Relaxed structures from a DFT study of BCl3 adsorbed on Si0.5Ge0.5(100)-(2×1), with one H on each dimer atom

They can include metastable forms and reference structures, such as a clean host or a free molecule. Learned potentials proposed many of the starting structures, and made any amorphous part.

A slab (BCl3Ge28H24Si28), relaxed in r2SCAN+rVV10 with the first 32 atoms held:
84
Lattice="11.0667 0 0 0 11.0667 0 0 0 32" pbc="T T F"
H 3.598 0.842 5.015
H 9.121 0.841 5.006
H 4.704 1.916 5.021
H 10.257 1.954 5.036
H 0.807 3.582 5.037
H 6.372 3.599 5.017
H 1.93 4.685 5.029
H 7.483 4.721 5.046
H 9.133 6.326 5.044
H 3.584 6.371 5
H 4.724 7.489 5.036
H 10.237 7.505 5.044
H 0.831 9.102 5.049
H 6.342 9.119 5.042
H 1.928 10.234 5.017
H 7.467 10.225 5.018
Ge 2.767 0 5.959
Ge 8.3 0 5.959
Si 0 2.767 5.959
Ge 5.533 2.767 5.959
Ge 2.767 5.533 5.959
Si 8.3 5.533 5.959
Si 0 8.3 5.959
Si 5.533 8.3 5.959
Si 1.383 1.383 7.343
Ge 6.917 1.383 7.343
Si 4.15 4.15 7.343
Ge 9.683 4.15 7.343
Si 1.383 6.917 7.343
Si 6.917 6.917 7.343
Ge 4.15 9.683 7.343
Ge 9.683 9.683 7.343
Si 2.725 2.807 8.675
Si 0.052 5.512 8.702
Ge 5.532 5.533 8.721
Ge 2.753 8.276 8.741
Si 8.259 8.303 8.689
Si 5.549 11.048 8.714
Ge 11.064 0.045 8.761
Ge 8.331 2.74 8.787
Ge 4.119 1.386 9.986
Ge 9.67 6.901 9.984
Si 1.369 4.129 10.137
Si 6.931 4.162 10.06
Si 1.395 9.698 10.055
Si 9.714 1.399 10.229
Ge 4.16 6.917 10.223
Ge 6.906 9.668 10.168
Si 8.284 5.542 11.348
Ge 5.531 2.778 11.371
Ge 11.055 8.323 11.367
Si 2.77 11.053 11.35
Si 0.037 2.764 11.578
Ge 2.728 5.492 11.624
Si 5.535 8.307 11.635
Ge 8.34 11.06 11.636
Si 1.46 1.284 12.812
Ge 9.632 4.238 12.848
Si 6.994 6.842 12.826
Si 4.081 9.774 12.835
Ge 6.827 1.437 12.934
Ge 1.287 6.988 12.94
Si 9.78 9.609 12.911
Ge 4.218 4.073 12.963
Si 4.995 0.452 14.111
Ge 3.253 2.163 14.148
Si 6.077 5.08 14.091
Si 10.514 6.053 14.133
Ge 8.792 7.785 14.116
Ge 2.266 8.884 14.129
Si 0.509 10.596 14.068
Ge 7.779 3.324 14.159
H 5.345 0.035 15.501
H 5.771 5.534 15.48
H 10.83 5.652 15.535
H 8.358 8.15 15.544
H 0.166 11.013 15.459
H 2.804 2.47 15.581
H 8.182 2.993 15.605
H 2.67 8.563 15.575
Cl 2.684 5.463 16.419
B 4.1 5.292 17.421
Cl 4.761 3.711 17.733
Cl 4.814 6.701 18.149

A slab (BCl3Ge28H24Si28), relaxed in r2SCAN+rVV10 with the first 32 atoms held:
84
Lattice="11.0667 0 0 0 11.0667 0 0 0 32" pbc="T T F"
H 3.598 0.842 5.015
H 9.121 0.841 5.006
H 4.704 1.916 5.021
H 10.257 1.954 5.036
H 0.807 3.582 5.037
H 6.372 3.599 5.017
H 1.93 4.685 5.029
H 7.483 4.721 5.046
H 9.133 6.326 5.044
H 3.584 6.371 5
H 4.724 7.489 5.036
H 10.237 7.505 5.044
H 0.831 9.102 5.049
H 6.342 9.119 5.042
H 1.928 10.234 5.017
H 7.467 10.225 5.018
Ge 2.767 0 5.959
Ge 8.3 0 5.959
Si 0 2.767 5.959
Ge 5.533 2.767 5.959
Ge 2.767 5.533 5.959
Si 8.3 5.533 5.959
Si 0 8.3 5.959
Si 5.533 8.3 5.959
Si 1.383 1.383 7.343
Ge 6.917 1.383 7.343
Si 4.15 4.15 7.343
Ge 9.683 4.15 7.343
Si 1.383 6.917 7.343
Si 6.917 6.917 7.343
Ge 4.15 9.683 7.343
Ge 9.683 9.683 7.343
Si 2.725 2.807 8.675
Si 0.052 5.513 8.702
Ge 5.532 5.533 8.721
Ge 2.754 8.276 8.74
Si 8.259 8.303 8.689
Si 5.55 11.049 8.715
Ge 11.064 0.045 8.761
Ge 8.33 2.741 8.786
Ge 4.12 1.387 9.987
Ge 9.669 6.9 9.984
Si 1.37 4.13 10.137
Si 6.931 4.162 10.061
Si 1.395 9.697 10.053
Si 9.713 1.399 10.228
Ge 4.161 6.918 10.223
Ge 6.906 9.668 10.169
Si 8.284 5.542 11.35
Si 2.77 11.052 11.348
Ge 5.532 2.78 11.373
Ge 11.054 8.323 11.366
Si 0.034 2.766 11.575
Ge 2.729 5.494 11.623
Si 5.537 8.306 11.638
Ge 8.339 11.06 11.637
Si 1.454 1.282 12.803
Ge 9.632 4.239 12.849
Si 6.994 6.839 12.83
Si 4.081 9.775 12.836
Ge 6.828 1.44 12.937
Ge 1.284 6.986 12.938
Si 9.78 9.609 12.911
Ge 4.227 4.086 12.965
Si 4.993 0.455 14.111
Ge 3.252 2.168 14.124
Si 6.08 5.087 14.113
Si 10.516 6.051 14.138
Ge 8.794 7.784 14.116
Ge 2.264 8.883 14.124
Si 0.508 10.597 14.067
Ge 7.78 3.326 14.161
H 5.334 0.047 15.506
H 5.774 5.532 15.5
H 10.836 5.649 15.538
H 8.361 8.152 15.543
H 0.169 11.017 15.459
H 2.776 2.467 15.555
H 8.189 2.988 15.604
H 2.664 8.56 15.573
Cl 2.851 5.547 16.489
B 3.161 4.141 17.473
Cl 4.785 3.532 17.642
Cl 1.852 3.384 18.333

A slab (BCl3Ge28H24Si28), relaxed in r2SCAN+rVV10 with the first 32 atoms held:
84
Lattice="11.0667 0 0 0 11.0667 0 0 0 32" pbc="T T F"
H 3.598 0.842 5.015
H 9.121 0.841 5.006
H 4.704 1.916 5.021
H 10.257 1.954 5.036
H 0.807 3.582 5.037
H 6.372 3.599 5.017
H 1.93 4.685 5.029
H 7.483 4.721 5.046
H 9.133 6.326 5.044
H 3.584 6.371 5
H 4.724 7.489 5.036
H 10.237 7.505 5.044
H 0.831 9.102 5.049
H 6.342 9.119 5.042
H 1.928 10.234 5.017
H 7.467 10.225 5.018
Ge 2.767 0 5.959
Ge 8.3 0 5.959
Si 0 2.767 5.959
Ge 5.533 2.767 5.959
Ge 2.767 5.533 5.959
Si 8.3 5.533 5.959
Si 0 8.3 5.959
Si 5.533 8.3 5.959
Si 1.383 1.383 7.343
Ge 6.917 1.383 7.343
Si 4.15 4.15 7.343
Ge 9.683 4.15 7.343
Si 1.383 6.917 7.343
Si 6.917 6.917 7.343
Ge 4.15 9.683 7.343
Ge 9.683 9.683 7.343
Si 2.726 2.804 8.672
Si 0.052 5.512 8.704
Ge 5.533 5.535 8.722
Ge 2.753 8.279 8.743
Si 8.259 8.302 8.686
Si 5.55 11.043 8.715
Ge 11.063 0.047 8.762
Ge 8.331 2.742 8.788
Ge 4.121 1.385 9.984
Ge 9.659 6.895 9.984
Si 1.373 4.125 10.131
Si 6.931 4.165 10.062
Si 1.396 9.704 10.058
Si 9.713 1.399 10.231
Ge 4.162 6.922 10.224
Ge 6.905 9.658 10.168
Ge 5.53 2.78 11.365
Si 8.274 5.546 11.363
Ge 11.043 8.329 11.358
Si 2.769 11.061 11.36
Si 0.037 2.771 11.575
Ge 2.744 5.478 11.614
Si 5.547 8.293 11.649
Ge 8.33 11.056 11.63
Si 1.46 1.303 12.822
Ge 9.634 4.237 12.844
Si 4.118 9.793 12.839
Ge 6.823 1.434 12.921
Si 6.986 6.826 12.868
Ge 1.26 6.94 12.908
Si 9.76 9.603 12.91
Ge 4.237 4.078 12.964
Ge 2.213 8.9 13.969
Si 4.994 0.48 14.132
Ge 7.793 3.302 14.145
Si 6.088 5.048 14.135
Ge 8.789 7.784 14.136
Si 0.471 10.624 14.063
Ge 3.252 2.191 14.156
Si 10.503 6.045 14.151
H 5.359 0.09 15.519
H 5.79 5.402 15.544
H 10.848 5.644 15.541
H 2.623 8.502 15.501
H 0.185 10.976 15.483
H 2.818 2.531 15.588
H 8.212 2.947 15.58
H 8.374 8.163 15.564
Cl 2.89 6.005 16.034
Cl 5.044 8.163 16.187
B 3.327 7.698 16.48
Cl 2.559 8.348 17.954
